Relaxed point defects in WS2 (P63/mmc)

Each is one defect in a periodic cell, named by the atoms that it adds and removes. Nearby atoms may have rearranged, and its site needn't be the most stable one. Unless it was free, the lattice is the bulk crystal's, which may come from another functional.

One interstitial C atom (CS36W18, charge +2), loosely relaxed in r2SCAN+rVV10:
55
Lattice="9.5099 0 0 4.7549 8.2358 0 0 0 12.4916" pbc="T T T"
S 1.573 0.919 1.548
S 4.74 0.918 1.549
S 7.907 0.913 1.549
S 3.162 3.663 1.547
S 6.326 3.667 1.54
S 4.744 6.409 1.546
S 7.912 6.416 1.548
S 11.086 6.41 1.545
S 9.501 3.669 1.55
W 3.152 1.832 3.107
W 6.315 1.836 3.1
W 9.491 1.827 3.1
W 4.74 4.575 3.105
W 7.9 4.581 3.098
W 11.088 4.58 3.102
W 6.32 7.321 3.108
W 9.495 7.317 3.108
W 12.667 7.31 3.107
S 7.899 0.91 4.641
S 9.498 3.683 4.639
S 1.569 0.921 4.665
S 4.741 0.919 4.663
S 3.162 3.666 4.667
S 6.329 3.669 4.664
S 4.747 6.404 4.669
S 7.911 6.411 4.665
S 11.084 6.406 4.668
S 9.002 2.094 7.078
S 6.231 1.848 7.828
S 11.125 4.541 7.817
S 4.759 4.566 7.822
S 7.873 4.647 7.826
S 9.517 7.318 7.841
S 12.721 7.301 7.811
S 3.177 1.794 7.891
S 6.377 7.329 7.87
C 9.857 1.625 8.355
W 7.977 0.977 9.29
W 9.501 3.606 9.318
W 4.778 0.903 9.434
W 3.204 3.654 9.403
W 6.339 3.67 9.39
W 4.788 6.386 9.391
W 7.951 6.406 9.422
W 11.128 6.394 9.366
W 1.687 0.854 9.534
S 6.415 1.825 10.93
S 7.964 4.529 10.936
S 11.072 4.543 10.9
S 12.703 7.358 10.883
S 9.496 1.831 11.004
S 3.25 1.86 11.027
S 4.77 4.572 10.968
S 6.352 7.229 11.028
S 9.57 7.279 10.967

One interstitial C atom (CS36W18, atomic moments summing to 1.6 μB), loosely relaxed in r2SCAN+rVV10:
55
Lattice="9.5099 0 0 4.7549 8.2358 0 0 0 12.4916" pbc="T T T"
S 1.579 0.916 1.516
S 4.745 0.912 1.515
S 7.912 0.915 1.517
S 3.167 3.667 1.516
S 6.326 3.667 1.516
S 9.501 3.666 1.517
S 4.746 6.403 1.516
S 7.918 6.41 1.516
S 11.081 6.41 1.516
W 3.165 1.835 3.07
W 6.317 1.834 3.07
W 9.496 1.828 3.072
W 4.742 4.575 3.085
W 7.905 4.58 3.071
W 11.089 4.578 3.071
W 6.328 7.309 3.071
W 9.496 7.318 3.084
W 12.667 7.308 3.071
S 1.6 0.904 4.603
S 4.746 0.921 4.64
S 7.89 0.903 4.605
S 3.161 3.664 4.644
S 6.332 3.663 4.644
S 9.5 3.692 4.607
S 4.747 6.408 4.644
S 7.913 6.406 4.642
S 11.088 6.406 4.641
S 9.502 1.81 6.769
S 3.122 1.786 7.929
S 6.352 1.786 7.93
S 4.737 4.537 7.912
S 7.927 4.515 7.927
S 11.058 4.515 7.928
S 6.313 7.313 7.928
S 9.492 7.282 7.908
S 12.674 7.312 7.93
C 9.49 1.782 8.408
W 1.56 0.888 9.534
W 4.741 0.877 9.475
W 7.925 0.888 9.533
W 3.155 3.625 9.475
W 6.328 3.626 9.476
W 9.498 3.611 9.532
W 4.743 6.373 9.476
W 7.912 6.371 9.474
W 11.079 6.373 9.475
S 3.169 1.799 11.049
S 6.307 1.798 11.048
S 4.739 4.538 11.03
S 7.897 4.547 11.047
S 11.091 4.547 11.048
S 6.327 7.266 11.048
S 9.493 7.282 11.028
S 12.66 7.265 11.047
S 9.493 1.793 11.127

One interstitial C atom (CS36W18, charge -2), loosely relaxed in r2SCAN+rVV10:
55
Lattice="9.5099 0 0 4.7549 8.2358 0 0 0 12.4916" pbc="T T T"
S 1.587 0.911 1.472
S 4.752 0.908 1.474
S 7.919 0.91 1.472
S 3.168 3.661 1.48
S 6.334 3.66 1.482
S 9.508 3.661 1.471
S 4.751 6.4 1.483
S 7.925 6.403 1.475
S 11.087 6.404 1.476
W 3.168 1.823 3.029
W 6.331 1.819 3.031
W 9.504 1.823 3.035
W 4.747 4.567 3.042
W 7.924 4.576 3.03
W 11.084 4.574 3.031
W 6.341 7.311 3.03
W 9.501 7.313 3.042
W 12.667 7.313 3.032
S 1.606 0.898 4.569
S 4.751 0.911 4.606
S 7.905 0.902 4.573
S 3.16 3.654 4.605
S 6.344 3.651 4.602
S 9.507 3.682 4.576
S 4.751 6.409 4.602
S 7.919 6.4 4.605
S 11.089 6.403 4.606
S 9.531 1.84 6.707
S 3.118 1.818 7.917
S 6.393 1.816 7.914
S 7.966 4.538 7.919
S 11.058 4.537 7.92
S 4.759 4.578 7.893
S 9.507 7.319 7.903
S 6.327 7.375 7.918
S 12.696 7.371 7.914
C 9.512 1.833 8.398
W 1.563 0.936 9.54
W 4.76 0.925 9.462
W 7.96 0.935 9.532
W 9.514 3.633 9.54
W 3.175 3.663 9.455
W 6.351 3.66 9.457
W 4.76 6.418 9.458
W 7.919 6.404 9.465
W 11.108 6.407 9.462
S 3.198 1.847 11.037
S 6.319 1.84 11.035
S 4.758 4.576 11.007
S 7.903 4.586 11.036
S 11.125 4.587 11.035
S 6.34 7.299 11.037
S 9.511 7.319 11.004
S 12.68 7.297 11.035
S 9.509 1.831 11.14

One interstitial C atom (CS36W18, charge -1, atomic moments summing to 0.8 μB), loosely relaxed in r2SCAN+rVV10:
55
Lattice="9.5099 0 0 4.7549 8.2358 0 0 0 12.4916" pbc="T T T"
S 1.568 0.887 1.52
S 4.729 0.885 1.529
S 7.896 0.885 1.518
S 3.156 3.634 1.526
S 6.31 3.632 1.526
S 9.488 3.641 1.516
S 4.732 6.369 1.525
S 7.906 6.384 1.518
S 11.065 6.384 1.519
W 3.146 1.801 3.084
W 6.309 1.798 3.082
W 9.482 1.798 3.073
W 4.73 4.542 3.094
W 7.891 4.556 3.07
W 11.078 4.554 3.07
W 6.319 7.282 3.073
W 9.483 7.289 3.091
W 12.649 7.282 3.073
S 1.576 0.865 4.612
S 7.885 0.867 4.612
S 9.486 3.674 4.591
S 4.732 6.381 4.649
S 7.897 6.377 4.65
S 4.731 0.889 4.655
S 3.141 3.633 4.655
S 6.325 3.63 4.653
S 11.075 6.377 4.65
S 9.515 2.01 6.775
S 3.123 1.804 7.922
S 6.378 1.801 7.923
S 7.941 4.539 7.919
S 11.074 4.545 7.92
S 4.752 4.559 7.899
S 9.505 7.305 7.904
S 6.322 7.351 7.923
S 12.692 7.352 7.921
C 9.505 1.769 8.419
W 1.569 0.918 9.544
W 4.752 0.904 9.467
W 7.941 0.917 9.543
W 3.17 3.646 9.462
W 6.341 3.643 9.464
W 9.512 3.62 9.523
W 4.755 6.396 9.466
W 7.916 6.393 9.466
W 11.1 6.396 9.467
S 3.19 1.83 11.045
S 6.311 1.826 11.045
S 4.753 4.559 11.015
S 7.909 4.567 11.033
S 11.106 4.57 11.034
S 6.337 7.28 11.042
S 9.505 7.302 11.012
S 12.676 7.28 11.043
S 9.507 1.819 11.138

One interstitial C atom (CS36W18, charge +1, atomic moments summing to 0.8 μB), loosely relaxed in r2SCAN+rVV10:
55
Lattice="9.5099 0 0 4.7549 8.2358 0 0 0 12.4916" pbc="T T T"
S 1.571 0.968 1.543
S 4.74 0.965 1.548
S 7.909 0.964 1.543
S 3.165 3.704 1.533
S 6.316 3.703 1.531
S 9.495 3.719 1.523
S 4.742 6.453 1.543
S 7.907 6.47 1.531
S 11.085 6.471 1.534
W 3.151 1.877 3.101
W 6.32 1.878 3.102
W 9.488 1.886 3.089
W 4.736 4.619 3.098
W 7.892 4.638 3.071
W 11.09 4.634 3.072
W 6.318 7.366 3.097
W 9.489 7.367 3.1
W 12.665 7.365 3.099
S 1.569 0.965 4.65
S 9.489 3.768 4.587
S 4.739 0.964 4.662
S 7.911 0.967 4.652
S 3.152 3.715 4.655
S 6.331 3.716 4.654
S 4.742 6.452 4.662
S 7.904 6.457 4.654
S 11.085 6.454 4.653
S 9.52 2.357 6.985
S 3.12 1.706 7.915
S 6.35 1.711 7.91
S 4.742 4.483 7.892
S 7.85 4.525 7.878
S 11.141 4.512 7.885
S 9.495 7.226 7.892
S 12.689 7.247 7.922
S 6.312 7.252 7.913
C 9.522 1.517 8.395
W 9.502 3.51 9.363
W 3.169 3.551 9.445
W 6.323 3.558 9.443
W 1.578 0.787 9.541
W 4.745 0.817 9.467
W 7.918 0.8 9.525
W 4.759 6.306 9.477
W 7.906 6.319 9.459
W 11.089 6.324 9.455
S 3.177 1.747 11.042
S 6.308 1.743 11.034
S 7.94 4.447 10.962
S 4.745 4.463 11.013
S 11.053 4.45 10.96
S 9.496 7.21 11.017
S 12.663 7.192 11.047
S 9.496 1.75 11.081
S 6.337 7.18 11.063

One interstitial C atom (CS36W18, charge +1, atomic moments summing to 0.8 μB), loosely relaxed in HSE06:
55
Lattice="9.5099 0 0 4.7549 8.2358 0 0 0 12.4916" pbc="T T T"
S 9.494 3.72 1.545
S 1.569 0.97 1.565
S 4.739 0.966 1.569
S 7.908 0.967 1.565
S 3.164 3.706 1.555
S 6.314 3.705 1.554
S 4.74 6.455 1.564
S 7.905 6.473 1.554
S 11.084 6.472 1.557
W 3.149 1.879 3.105
W 6.319 1.879 3.105
W 9.487 1.888 3.095
W 4.735 4.621 3.101
W 7.891 4.638 3.075
W 11.087 4.634 3.077
W 6.316 7.37 3.102
W 9.488 7.368 3.102
W 12.664 7.369 3.104
S 1.567 0.97 4.638
S 4.739 0.966 4.644
S 7.911 0.971 4.64
S 3.151 3.717 4.637
S 6.33 3.718 4.637
S 9.488 3.766 4.579
S 4.741 6.454 4.645
S 7.904 6.458 4.637
S 11.084 6.455 4.636
S 9.523 2.367 7.006
S 3.122 1.704 7.932
S 6.347 1.71 7.926
S 4.742 4.481 7.91
S 7.844 4.522 7.891
S 11.147 4.508 7.899
S 6.314 7.247 7.933
S 9.496 7.225 7.907
S 12.69 7.243 7.942
C 9.527 1.52 8.388
W 3.17 3.549 9.443
W 9.502 3.511 9.354
W 6.323 3.556 9.44
W 1.577 0.783 9.535
W 4.746 0.814 9.464
W 7.922 0.798 9.515
W 4.76 6.303 9.475
W 7.912 6.316 9.456
W 11.087 6.319 9.45
S 7.941 4.444 10.939
S 11.053 4.448 10.938
S 3.177 1.743 11.02
S 6.311 1.739 11.01
S 4.746 4.46 10.993
S 6.339 7.177 11.041
S 9.498 7.208 10.997
S 12.662 7.192 11.023
S 9.496 1.751 11.053

One interstitial C atom (CS36W18, charge -1, atomic moments summing to 0.8 μB), loosely relaxed in HSE06:
55
Lattice="9.5099 0 0 4.7549 8.2358 0 0 0 12.4916" pbc="T T T"
S 1.565 0.887 1.532
S 4.728 0.885 1.54
S 7.897 0.886 1.53
S 3.154 3.632 1.538
S 6.31 3.631 1.537
S 9.487 3.637 1.528
S 4.731 6.369 1.537
S 7.905 6.383 1.53
S 11.065 6.382 1.53
W 3.141 1.798 3.075
W 6.309 1.795 3.073
W 9.48 1.796 3.069
W 4.728 4.541 3.082
W 11.072 4.55 3.062
W 7.892 4.552 3.062
W 6.316 7.284 3.065
W 9.48 7.287 3.079
W 12.647 7.284 3.065
S 1.571 0.869 4.594
S 4.731 0.888 4.62
S 7.888 0.87 4.594
S 3.141 3.633 4.62
S 6.324 3.63 4.618
S 9.486 3.666 4.575
S 4.731 6.381 4.615
S 7.897 6.376 4.615
S 11.074 6.376 4.615
S 9.517 2.014 6.789
S 7.943 4.538 7.949
S 11.074 4.544 7.95
S 4.753 4.56 7.934
S 9.505 7.306 7.938
S 3.121 1.805 7.954
S 6.383 1.802 7.955
S 6.323 7.353 7.957
S 12.692 7.353 7.955
C 9.507 1.768 8.417
W 4.754 0.908 9.477
W 3.171 3.649 9.473
W 6.345 3.646 9.474
W 9.514 3.615 9.523
W 4.757 6.398 9.477
W 7.919 6.394 9.477
W 11.102 6.397 9.477
W 1.567 0.921 9.551
W 7.947 0.92 9.55
S 3.19 1.831 11.033
S 6.313 1.827 11.033
S 4.754 4.56 11.005
S 7.913 4.565 11.019
S 11.104 4.569 11.021
S 6.338 7.281 11.031
S 9.506 7.304 11.001
S 12.677 7.281 11.031
S 9.507 1.821 11.123

One interstitial C atom (CS36W18, charge -2), loosely relaxed in HSE06:
55
Lattice="9.5099 0 0 4.7549 8.2358 0 0 0 12.4916" pbc="T T T"
S 1.584 0.911 1.491
S 4.75 0.907 1.494
S 7.918 0.91 1.491
S 3.168 3.661 1.5
S 6.333 3.659 1.501
S 9.507 3.659 1.49
S 4.75 6.399 1.502
S 7.923 6.402 1.494
S 11.086 6.403 1.496
W 3.164 1.821 3.028
W 6.33 1.817 3.03
W 9.501 1.822 3.037
W 4.746 4.567 3.041
W 7.923 4.573 3.029
W 11.082 4.571 3.03
W 6.339 7.312 3.029
W 9.499 7.312 3.039
W 12.665 7.314 3.031
S 1.602 0.899 4.555
S 4.75 0.91 4.582
S 7.905 0.902 4.559
S 3.16 3.653 4.582
S 6.343 3.65 4.579
S 9.506 3.679 4.56
S 4.749 6.409 4.579
S 7.918 6.399 4.581
S 11.089 6.402 4.582
S 9.532 1.841 6.717
S 3.118 1.819 7.94
S 6.396 1.817 7.937
S 7.968 4.537 7.941
S 11.059 4.537 7.941
S 4.76 4.579 7.917
S 9.509 7.319 7.927
S 6.328 7.378 7.941
S 12.698 7.374 7.937
C 9.513 1.833 8.393
W 1.561 0.939 9.541
W 4.761 0.927 9.463
W 7.964 0.938 9.533
W 9.516 3.629 9.54
W 3.178 3.665 9.457
W 6.352 3.662 9.458
W 4.762 6.418 9.46
W 7.92 6.405 9.466
W 11.109 6.408 9.463
S 3.198 1.849 11.017
S 6.32 1.842 11.015
S 4.76 4.577 10.988
S 7.905 4.586 11.016
S 11.125 4.587 11.015
S 6.341 7.299 11.018
S 9.512 7.32 10.984
S 12.682 7.298 11.016
S 9.51 1.831 11.122

One interstitial C atom (CS36W18, charge +2), loosely relaxed in HSE06:
55
Lattice="9.5099 0 0 4.7549 8.2358 0 0 0 12.4916" pbc="T T T"
S 1.57 0.919 1.568
S 4.738 0.918 1.57
S 7.907 0.914 1.569
S 3.16 3.663 1.567
S 6.324 3.666 1.562
S 9.498 3.667 1.57
S 4.742 6.409 1.567
S 7.91 6.415 1.568
S 11.084 6.41 1.566
W 3.149 1.83 3.109
W 6.315 1.834 3.103
W 9.489 1.828 3.104
W 4.738 4.575 3.107
W 7.899 4.58 3.101
W 11.084 4.578 3.104
W 6.319 7.321 3.109
W 9.492 7.318 3.108
W 12.664 7.311 3.109
S 1.568 0.921 4.648
S 4.739 0.919 4.645
S 7.9 0.911 4.631
S 3.16 3.666 4.647
S 6.326 3.668 4.645
S 9.496 3.681 4.628
S 7.909 6.411 4.646
S 11.082 6.407 4.648
S 4.745 6.405 4.65
S 9.005 2.095 7.107
S 6.231 1.852 7.846
S 11.13 4.543 7.833
S 4.76 4.567 7.841
S 7.868 4.649 7.84
S 12.725 7.299 7.827
S 3.182 1.792 7.912
S 6.382 7.328 7.893
S 9.517 7.319 7.858
C 9.864 1.619 8.355
W 7.976 0.977 9.281
W 9.498 3.608 9.302
W 4.783 0.903 9.435
W 3.205 3.653 9.401
W 6.34 3.671 9.389
W 4.79 6.388 9.391
W 7.956 6.405 9.422
W 11.131 6.394 9.36
W 1.688 0.855 9.537
S 6.418 1.826 10.91
S 7.967 4.527 10.915
S 11.07 4.543 10.874
S 4.771 4.572 10.947
S 9.574 7.278 10.948
S 12.704 7.359 10.86
S 9.492 1.836 10.977
S 3.255 1.862 11.007
S 6.355 7.225 11.009
